Relaxed structures from a DFT study of MoO2 adsorbed on Si-terminated tetragonal MoSi2(112)

They can include metastable forms and reference structures, such as a clean host or a free molecule. Learned potentials proposed many of the starting structures, and made any amorphous part.

A slab (Mo25O2Si60, net moment 0.7 μB), relaxed in rev-vdW-DF2 with the first 48 atoms held:
87
Lattice="12.8556 0 0 -3.222 9.6417 0 0 0 22.5" pbc="T T F"
Si 3.178 3.18 6
Si 9.606 3.18 6
Si -0.039 6.394 6
Si 6.389 6.394 6
Si 3.172 9.608 6
Si 9.6 9.608 6
Si 5.609 2.397 6.673
Si 12.036 2.397 6.673
Si 2.392 5.611 6.673
Si 8.82 5.611 6.673
Si -0.825 8.825 6.673
Si 5.603 8.825 6.673
Mo 1.581 1.583 7.321
Mo 8.009 1.583 7.321
Mo 4.793 4.797 7.321
Mo 11.22 4.797 7.321
Mo 1.576 8.011 7.321
Mo 8.004 8.011 7.321
Si 3.982 0.769 7.968
Si 10.41 0.769 7.968
Si 0.765 3.983 7.968
Si 7.193 3.983 7.968
Si 3.977 7.197 7.968
Si 10.404 7.197 7.968
Si 3.196 3.199 8.641
Si 9.624 3.199 8.641
Si -0.02 6.413 8.641
Si 6.407 6.413 8.641
Si 3.191 9.627 8.641
Si 9.619 9.627 8.641
Mo 5.597 2.385 9.289
Mo 12.024 2.385 9.289
Mo 2.38 5.599 9.289
Mo 8.808 5.599 9.289
Mo -0.836 8.813 9.289
Mo 5.591 8.813 9.289
Si 1.57 1.571 9.937
Si 7.997 1.571 9.937
Si 4.781 4.785 9.937
Si 11.209 4.785 9.937
Si 1.564 7.999 9.937
Si 7.992 7.999 9.937
Si 4 0.787 10.609
Si 10.428 0.787 10.609
Si 0.784 4.001 10.609
Si 7.212 4.001 10.609
Si 3.995 7.215 10.609
Si 10.423 7.215 10.609
Mo 6.401 6.404 11.247
Mo 3.181 3.187 11.265
Mo 9.612 3.21 11.285
Mo -0.019 6.398 11.259
Mo 3.19 9.622 11.291
Mo 9.611 9.617 11.308
Si 5.617 2.39 11.848
Si 12.024 2.406 11.845
Si 2.39 5.612 11.844
Si -0.82 8.817 11.848
Si 8.807 5.627 11.852
Si 5.619 8.811 11.852
Si 7.993 7.998 12.604
Si 1.595 1.589 12.676
Si 8.005 1.585 12.742
Si 4.766 4.783 12.699
Si 11.221 4.798 12.736
Si 1.567 8.003 12.743
Mo 10.436 0.793 13.142
Mo 10.437 7.22 13.143
Mo 4.011 0.811 13.182
Mo 0.8 4.024 13.182
Mo 7.225 4.019 13.17
Mo 4.018 7.218 13.165
Si 6.368 6.371 13.823
Si 9.639 3.137 13.883
Si 3.152 3.196 13.867
Si -0.042 6.41 13.862
Si 3.134 9.639 13.889
Si 9.552 9.539 14.011
Si -0.682 2.345 14.298
Si 5.551 2.6 14.322
Si 2.428 5.71 14.328
Si -0.789 8.872 14.312
Si 9.02 5.497 14.409
Si 5.486 9.019 14.408
Mo 7.918 7.927 15.159
O 8.716 6.316 15.867
O 6.304 8.716 15.868

A slab (Mo25O2Si60), relaxed in rev-vdW-DF2 with the first 48 atoms held:
87
Lattice="12.8556 0 0 -3.222 9.6417 0 0 0 22.5" pbc="T T F"
Si 3.178 3.18 6
Si 9.606 3.18 6
Si -0.039 6.394 6
Si 6.389 6.394 6
Si 3.172 9.608 6
Si 9.6 9.608 6
Si 5.609 2.397 6.673
Si 12.036 2.397 6.673
Si 2.392 5.611 6.673
Si 8.82 5.611 6.673
Si -0.825 8.825 6.673
Si 5.603 8.825 6.673
Mo 1.581 1.583 7.321
Mo 8.009 1.583 7.321
Mo 4.793 4.797 7.321
Mo 11.22 4.797 7.321
Mo 1.576 8.011 7.321
Mo 8.004 8.011 7.321
Si 3.982 0.769 7.968
Si 10.41 0.769 7.968
Si 0.765 3.983 7.968
Si 7.193 3.983 7.968
Si 3.977 7.197 7.968
Si 10.404 7.197 7.968
Si 3.196 3.199 8.641
Si 9.624 3.199 8.641
Si -0.02 6.413 8.641
Si 6.407 6.413 8.641
Si 3.191 9.627 8.641
Si 9.619 9.627 8.641
Mo 5.597 2.385 9.289
Mo 12.024 2.385 9.289
Mo 2.38 5.599 9.289
Mo 8.808 5.599 9.289
Mo -0.836 8.813 9.289
Mo 5.591 8.813 9.289
Si 1.57 1.571 9.937
Si 7.997 1.571 9.937
Si 4.781 4.785 9.937
Si 11.209 4.785 9.937
Si 1.564 7.999 9.937
Si 7.992 7.999 9.937
Si 4 0.787 10.609
Si 10.428 0.787 10.609
Si 0.784 4.001 10.609
Si 7.212 4.001 10.609
Si 3.995 7.215 10.609
Si 10.423 7.215 10.609
Mo 3.193 3.191 11.262
Mo 9.608 3.194 11.254
Mo -0.048 6.398 11.316
Mo 6.414 6.406 11.289
Mo 3.18 9.617 11.268
Mo 9.608 9.632 11.252
Si 5.609 2.396 11.847
Si 12.037 2.396 11.847
Si 5.611 8.819 11.849
Si 2.393 5.621 11.859
Si 8.821 5.608 11.853
Si -0.798 8.815 11.889
Si 1.593 1.616 12.619
Si 7.989 1.585 12.714
Si 4.793 4.798 12.726
Si 11.212 4.794 12.684
Si 7.995 8.021 12.736
Si 1.525 7.988 12.824
Mo 4.008 0.816 13.189
Mo 10.448 0.819 13.17
Mo 0.816 3.984 13.154
Mo 7.237 4.014 13.178
Mo 4.027 7.236 13.169
Mo -2.424 7.271 13.193
Si 12.768 0.061 13.806
Si 9.575 3.23 13.838
Si 3.178 3.197 13.864
Si 6.376 6.443 13.888
Si 3.122 9.614 13.866
Si 0.061 6.267 14.053
Si 5.609 2.509 14.313
Si 11.899 2.661 14.337
Si 2.475 5.653 14.338
Si 5.499 9.053 14.325
Si 8.712 5.764 14.455
Si -1.057 9.291 14.511
Mo -1.903 6.887 15.491
O 9.431 5.8 15.989
O -1.262 8.558 16.066
